Relaxed crystal structures

Ti3B (I4/mmm), relaxed in r2SCAN:
{"group": "I4/mmm", "cell": {"a": 3.445, "c": 18.971}, "sites": [["Ti", "4c", 0, 0.5, 0], ["Ti", "4e", 0, 0, 0.1267], ["Ti", "4e", 0, 0, 0.2863], ["B", "4e", 0, 0, 0.4103]]}

Ti3B (Pnma), relaxed in r2SCAN:
{"group": "Pnma", "cell": {"a": 6.066, "b": 7.398, "c": 5.04}, "sites": [["Ti", "4c", 0.0322, 0.25, 0.8574], ["Ti", "8d", 0.1673, 0.0566, 0.3398], ["B", "4c", 0.8729, 0.25, 0.435]]}

Ti3B (Pmn21), relaxed in r2SCAN:
{"group": "Pmn2_1", "cell": {"a": 3.012, "b": 16.277, "c": 4.575}, "sites": [["Ti", "2a", 0, 0.9726, 0.123], ["Ti", "2a", 0, 0.16, 0.3824], ["Ti", "2a", 0, 0.7871, 0.3772], ["Ti", "2a", 0, 0.6802, 0.8773], ["Ti", "2a", 0, 0.3698, 0.8746], ["Ti", "2a", 0, 0.4752, 0.3755], ["B", "2a", 0, 0.9175, 0.6008], ["B", "2a", 0, 0.1051, 0.9037]]}

Ti3B (Cmcm), relaxed in r2SCAN:
{"group": "Cmcm", "cell": {"a": 3.247, "b": 22.833, "c": 3.055}, "sites": [["Ti", "4c", 0, 0.0539, 0.25], ["Ti", "4c", 0, 0.366, 0.25], ["Ti", "4c", 0, 0.211, 0.25], ["B", "4c", 0, 0.4791, 0.25]]}

Ti3B (Pmn21), relaxed in r2SCAN:
{"group": "Pmn2_1", "cell": {"a": 3.017, "b": 81.004, "c": 4.578}, "sites": [["Ti", "2a", 0, 0.9945, 0.1232], ["Ti", "2a", 0, 0.0322, 0.378], ["Ti", "2a", 0, 0.9568, 0.3779], ["Ti", "2a", 0, 0.07, 0.123], ["Ti", "2a", 0, 0.9191, 0.1231], ["Ti", "2a", 0, 0.1077, 0.3778], ["Ti", "2a", 0, 0.8814, 0.3777], ["Ti", "2a", 0, 0.1454, 0.1236], ["Ti", "2a", 0, 0.8436, 0.1209], ["Ti", "2a", 0, 0.183, 0.3806], ["Ti", "2a", 0, 0.8064, 0.3757], ["Ti", "2a", 0, 0.7849, 0.8763], ["Ti", "2a", 0, 0.2249, 0.874], ["Ti", "2a", 0, 0.2462, 0.3748], ["Ti", "2a", 0, 0.7441, 0.3742], ["Ti", "2a", 0, 0.7226, 0.8744], ["Ti", "2a", 0, 0.2871, 0.8744], ["Ti", "2a", 0, 0.3086, 0.3746], ["Ti", "2a", 0, 0.6818, 0.3747], ["Ti", "2a", 0, 0.6603, 0.8747], ["Ti", "2a", 0, 0.3493, 0.8747], ["Ti", "2a", 0, 0.3708, 0.3748], ["Ti", "2a", 0, 0.6196, 0.3749], ["Ti", "2a", 0, 0.5981, 0.875], ["Ti", "2a", 0, 0.4115, 0.875], ["Ti", "2a", 0, 0.433, 0.375], ["Ti", "2a", 0, 0.5574, 0.375], ["Ti", "2a", 0, 0.5359, 0.8751], ["Ti", "2a", 0, 0.4737, 0.8751], ["Ti", "2a", 0, 0.4952, 0.3751], ["B", "2a", 0, 0.9834, 0.5993], ["B", "2a", 0, 0.0211, 0.9018], ["B", "2a", 0, 0.9457, 0.9017], ["B", "2a", 0, 0.0588, 0.5992], ["B", "2a", 0, 0.908, 0.5992], ["B", "2a", 0, 0.0965, 0.9016], ["B", "2a", 0, 0.8703, 0.9017], ["B", "2a", 0, 0.1342, 0.5996], ["B", "2a", 0, 0.8326, 0.599], ["B", "2a", 0, 0.172, 0.9024]]}

Ti3B (Pnma), relaxed in r2SCAN:
{"group": "Pnma", "cell": {"a": 16.247, "b": 3.015, "c": 4.59}, "sites": [["Ti", "4c", 0.0659, 0.25, 0.1176], ["Ti", "4c", 0.8804, 0.25, 0.3752], ["Ti", "4c", 0.7746, 0.25, 0.8752], ["B", "4c", 0.0113, 0.25, 0.5978]]}

Ti3B (P21/m), relaxed in r2SCAN:
{"group": "P2_1/m", "cell": {"a": 16.435, "b": 3.012, "c": 4.571, "beta": 97.9}, "sites": [["Ti", "2e", 0.0276, 0.75, 0.2622], ["Ti", "2e", 0.1603, 0.25, 0.0906], ["Ti", "2e", 0.2127, 0.75, 0.6115], ["Ti", "2e", 0.3198, 0.75, 0.1643], ["Ti", "2e", 0.3698, 0.25, 0.6855], ["Ti", "2e", 0.4752, 0.25, 0.2387], ["B", "2e", 0.0824, 0.75, 0.7723], ["B", "2e", 0.1047, 0.25, 0.5848]]}

Ti3B (P21/m), relaxed in r2SCAN:
{"group": "P2_1/m", "cell": {"a": 4.576, "b": 3.017, "c": 48.694, "beta": 92.65}, "sites": [["Ti", "2e", 0.0349, 0.25, 0.0538], ["Ti", "2e", 0.0996, 0.25, 0.1793], ["Ti", "2e", 0.1457, 0.25, 0.2845], ["Ti", "2e", 0.196, 0.25, 0.3884], ["Ti", "2e", 0.2462, 0.25, 0.492], ["Ti", "2e", 0.2962, 0.25, 0.5956], ["Ti", "2e", 0.3471, 0.25, 0.6993], ["Ti", "2e", 0.3965, 0.25, 0.8032], ["Ti", "2e", 0.4566, 0.25, 0.9281], ["Ti", "2e", 0.6275, 0.25, 0.249], ["Ti", "2e", 0.6784, 0.25, 0.3526], ["Ti", "2e", 0.682, 0.25, 0.8652], ["Ti", "2e", 0.7287, 0.25, 0.4562], ["Ti", "2e", 0.7452, 0.25, 0.9909], ["Ti", "2e", 0.7789, 0.25, 0.5598], ["Ti", "2e", 0.8114, 0.25, 0.1165], ["Ti", "2e", 0.8293, 0.25, 0.6635], ["Ti", "2e", 0.8782, 0.25, 0.7673], ["B", "2e", 0.1946, 0.25, 0.8468], ["B", "2e", 0.2549, 0.25, 0.9724], ["B", "2e", 0.2788, 0.25, 0.098], ["B", "2e", 0.5489, 0.25, 0.0351], ["B", "2e", 0.6121, 0.25, 0.1608], ["B", "2e", 0.9233, 0.25, 0.9095]]}
